Relaxed structures: Cu(111) on CaMoO4(001) (scheelite structure)

The metal film is strained to fit the substrate, and the learned potential PET-MAD placed it. DFT then relaxed the substrate's upper half and the film's two nearest planes, with the rest of the film rigid.

The substrate's slab alone (12 Ca, 12 Mo and 48 O atoms), relaxed in r2SCAN+rVV10:
72
Lattice="5.202 5.202 0 -10.404 5.202 0 0 0 29.7423" pbc="T T F"
O -0.864 1.443 5.5
O -4.335 3.759 5.501
O 0.867 3.76 5.501
O -6.066 6.645 5.5
O -0.864 6.645 5.5
O -4.335 8.961 5.501
Mo -5.2 2.601 6.484
Mo 0.002 2.601 6.484
Ca -7.802 5.202 6.517
Ca -2.599 5.202 6.517
Ca 2.602 5.202 6.517
Mo -5.2 7.803 6.484
O 1.293 1.712 7.385
O -6.492 3.489 7.385
O -1.29 3.489 7.385
O -3.909 6.914 7.385
O 1.293 6.915 7.385
O -6.492 8.691 7.385
O -1.25 0.84 8.303
O -3.95 4.361 8.304
O 1.252 4.361 8.304
O -6.452 6.042 8.303
O -1.25 6.042 8.303
O -3.95 9.563 8.304
Ca -2.6 2.601 9.239
Ca 2.602 2.601 9.239
Ca -2.6 7.803 9.239
Mo 0.001 -0.001 9.254
Mo -5.201 5.202 9.254
Mo 0.001 5.201 9.254
O 0.794 1.262 10.218
O -5.996 3.94 10.218
O -0.794 3.94 10.218
O -4.408 6.464 10.218
O 0.794 6.464 10.218
O -5.996 9.142 10.218
O -1.8 1.24 11.126
O -3.403 3.962 11.125
O 1.799 3.962 11.125
O -7.002 6.442 11.126
O -1.8 6.442 11.126
O -3.403 9.164 11.125
Ca -5.201 2.601 12.098
Ca 0.001 2.601 12.098
Mo -7.803 5.202 12.104
Mo -2.6 5.202 12.104
Mo 2.602 5.201 12.104
Ca -5.201 7.803 12.098
O -6.55 4.347 13.044
O -1.348 4.347 13.044
O 3.854 4.347 13.044
O -9.054 6.056 13.045
O -3.852 6.056 13.045
O 1.35 6.056 13.045
O -1.313 1.703 13.953
O -3.886 3.499 13.951
O 1.316 3.499 13.951
O -6.515 6.905 13.953
O -1.313 6.905 13.953
O -3.886 8.701 13.951
Ca 0.001 0 14.825
Ca -5.201 5.202 14.825
Ca 0.001 5.202 14.825
Mo -2.6 2.601 14.852
Mo 2.602 2.601 14.852
Mo -2.6 7.803 14.852
O -6.932 3.753 15.838
O -1.73 3.753 15.838
O 3.472 3.753 15.838
O -8.673 6.653 15.838
O -3.471 6.653 15.838
O 1.731 6.653 15.838

The strained film alone (60 Cu atoms), relaxed in r2SCAN+rVV10:
60
Lattice="5.202 5.202 0 -10.404 5.202 0 0 0 29.7423" pbc="T T F"
Cu -0.716 0.998 18.094
Cu -3.143 1.691 18.094
Cu 1.018 2.732 18.094
Cu -1.409 3.425 18.094
Cu -3.837 4.119 18.094
Cu 2.752 4.466 18.094
Cu -6.265 4.813 18.094
Cu 0.325 5.159 18.094
Cu -8.692 5.506 18.094
Cu -2.103 5.853 18.094
Cu -4.53 6.547 18.094
Cu -6.958 7.24 18.094
Cu -0.369 7.587 18.094
Cu -2.797 8.281 18.094
Cu -5.224 8.974 18.094
Cu -0.399 2.415 20.145
Cu -2.826 3.108 20.145
Cu -5.254 3.802 20.145
Cu 1.335 4.149 20.145
Cu -7.681 4.495 20.145
Cu -1.092 4.842 20.145
Cu -10.109 5.189 20.145
Cu -3.52 5.536 20.145
Cu 3.069 5.883 20.145
Cu -5.947 6.229 20.145
Cu 0.642 6.576 20.145
Cu -8.375 6.923 20.145
Cu -1.786 7.27 20.145
Cu -4.213 7.963 20.145
Cu -6.641 8.657 20.145
Cu 0.614 1.401 22.207
Cu -1.814 2.095 22.207
Cu -4.242 2.788 22.207
Cu 2.348 3.135 22.207
Cu -6.669 3.482 22.207
Cu -0.08 3.829 22.207
Cu -2.508 4.522 22.207
Cu 4.082 4.869 22.207
Cu -4.935 5.216 22.207
Cu 1.654 5.563 22.207
Cu -7.363 5.909 22.207
Cu -0.774 6.256 22.207
Cu -3.201 6.95 22.207
Cu -5.629 7.643 22.207
Cu -3.895 9.377 22.207
Cu -0.774 1.054 24.263
Cu -3.201 1.748 24.263
Cu 0.96 2.788 24.263
Cu -1.467 3.482 24.263
Cu -3.895 4.175 24.263
Cu 2.694 4.522 24.263
Cu -6.322 4.869 24.263
Cu 0.267 5.216 24.263
Cu -8.75 5.563 24.263
Cu -2.161 5.91 24.263
Cu -4.588 6.603 24.263
Cu -7.016 7.297 24.263
Cu -0.427 7.643 24.263
Cu -2.854 8.337 24.263
Cu -5.282 9.031 24.263
